Relaxed structures from a DFT study of cyclo[C(CH3)N(CH3)SiHN(CH3)] adsorbed on Co(0001)

They can include metastable forms and reference structures, such as a clean host or a free molecule. Learned potentials proposed many of the starting structures, and made any amorphous part.

A slab (C4Co64H10N2Si, net moment 102.1 μB), relaxed in rev-vdW-DF2 with the first 32 atoms held:
81
Lattice="9.913 0 0 -4.9565 8.5849 0 0 0 22.5" pbc="T T F"
Co 0 1.431 6
Co 2.478 1.431 6
Co 4.957 1.431 6
Co 7.435 1.431 6
Co -1.239 3.577 6
Co 1.239 3.577 6
Co 3.717 3.577 6
Co 6.196 3.577 6
Co -2.478 5.723 6
Co 0 5.723 6
Co 2.478 5.723 6
Co 4.957 5.723 6
Co -3.717 7.87 6
Co -1.239 7.87 6
Co 1.239 7.87 6
Co 3.717 7.87 6
Co 1.239 0.715 8.001
Co 3.717 0.715 8.001
Co 6.196 0.715 8.001
Co 8.674 0.715 8.001
Co 0 2.862 8.001
Co 2.478 2.862 8.001
Co 4.957 2.862 8.001
Co 7.435 2.862 8.001
Co -1.239 5.008 8.001
Co 1.239 5.008 8.001
Co 3.717 5.008 8.001
Co 6.196 5.008 8.001
Co -2.478 7.154 8.001
Co 0 7.154 8.001
Co 2.478 7.154 8.001
Co 4.957 7.154 8.001
Co 2.47 1.42 10.042
Co 4.961 1.43 10.042
Co 7.444 1.416 10.04
Co -1.237 3.574 10.021
Co 1.248 3.577 10.03
Co 3.723 3.573 10.039
Co 6.194 3.57 10.028
Co -2.474 5.717 10.02
Co 0.008 5.723 10.036
Co 2.487 5.723 10.024
Co 4.954 5.729 10.036
Co -1.229 7.871 10.032
Co 1.247 7.87 10.025
Co 0.01 1.414 10.055
Co -3.721 7.877 10.054
Co 3.729 7.872 10.073
Co 0.019 2.896 11.944
Co 6.211 4.982 11.947
Co -2.435 7.145 11.946
Co 3.713 0.712 11.979
Co 6.184 0.706 11.98
Co 8.678 0.792 12.043
Co 2.475 2.85 11.975
Co 4.953 2.856 11.985
Co 7.423 2.88 11.95
Co -1.226 5.01 11.967
Co 1.249 5.014 11.98
Co 3.706 4.996 11.976
Co 2.45 7.134 12.006
Co 5.021 7.11 12.038
Co 0.013 7.152 11.983
Co 1.226 0.698 12.129
Si 3.345 7.672 13.934
C 0.524 0.275 13.995
N 9.046 0.781 14.013
N 5.178 7.411 14.01
H -0.676 2.812 14.607
H -2.92 6.488 14.615
H 7.605 2.114 14.725
H 5.53 5.484 14.73
C 8.674 1.9 14.874
C 5.921 6.502 14.878
H 2.443 0.324 14.971
H 1.588 1.872 14.975
C 1.453 0.787 15.073
H 2.801 7.376 15.312
H 8.849 1.66 15.937
H 5.808 6.782 15.94
H 1.058 0.566 16.084

A slab (C4Co64H10N2Si, net moment 102.1 μB), relaxed in rev-vdW-DF2 with the first 32 atoms held:
81
Lattice="9.913 0 0 -4.9565 8.5849 0 0 0 22.5" pbc="T T F"
Co 0 1.431 6
Co 2.478 1.431 6
Co 4.957 1.431 6
Co 7.435 1.431 6
Co -1.239 3.577 6
Co 1.239 3.577 6
Co 3.717 3.577 6
Co 6.196 3.577 6
Co -2.478 5.723 6
Co 0 5.723 6
Co 2.478 5.723 6
Co 4.957 5.723 6
Co -3.717 7.87 6
Co -1.239 7.87 6
Co 1.239 7.87 6
Co 3.717 7.87 6
Co 1.239 0.715 8.001
Co 3.717 0.715 8.001
Co 6.196 0.715 8.001
Co 8.674 0.715 8.001
Co 0 2.862 8.001
Co 2.478 2.862 8.001
Co 4.957 2.862 8.001
Co 7.435 2.862 8.001
Co -1.239 5.008 8.001
Co 1.239 5.008 8.001
Co 3.717 5.008 8.001
Co 6.196 5.008 8.001
Co -2.478 7.154 8.001
Co 0 7.154 8.001
Co 2.478 7.154 8.001
Co 4.957 7.154 8.001
Co 2.483 1.432 10.037
Co 4.976 1.419 10.044
Co 1.241 3.573 10.02
Co 3.714 3.573 10.032
Co 6.204 3.567 10.028
Co -2.469 5.723 10.033
Co 0.005 5.72 10.036
Co 2.478 5.715 10.029
Co 4.956 5.718 10.022
Co -3.708 7.87 10.032
Co -1.234 7.868 10.036
Co 1.242 7.886 10.041
Co 3.718 7.874 10.026
Co -0.009 1.424 10.051
Co 7.44 1.429 10.081
Co -1.245 3.564 10.052
Co 4.923 2.866 11.944
Co 6.19 5.033 11.947
Co 2.468 7.12 11.94
Co 4.979 7.133 11.947
Co 8.69 0.631 12.045
Co 1.261 0.715 11.985
Co 3.728 0.714 11.976
Co 0.027 2.874 12.004
Co 2.471 2.857 11.983
Co 7.376 2.915 12.043
Co -1.225 5.023 11.985
Co 1.232 4.999 11.979
Co 3.714 5.003 11.972
Co -2.466 7.158 11.98
Co 0.008 7.161 11.973
Co 6.211 0.723 12.127
Si -0.885 2.334 13.929
N 8.296 0.634 14.009
C 6.902 1.131 13.998
N 7.193 2.583 14.008
H 5.372 3.486 14.626
H 3.169 7.191 14.621
H 6.824 4.507 14.729
H 4.796 7.902 14.723
C 6.446 3.485 14.881
C 3.726 8.109 14.878
H 4.988 1.066 14.982
H 0.901 8.11 14.982
C 5.982 0.612 15.081
H -0.346 2.635 15.307
H 6.569 3.207 15.943
H 3.556 8.356 15.941
H 6.379 0.836 16.09
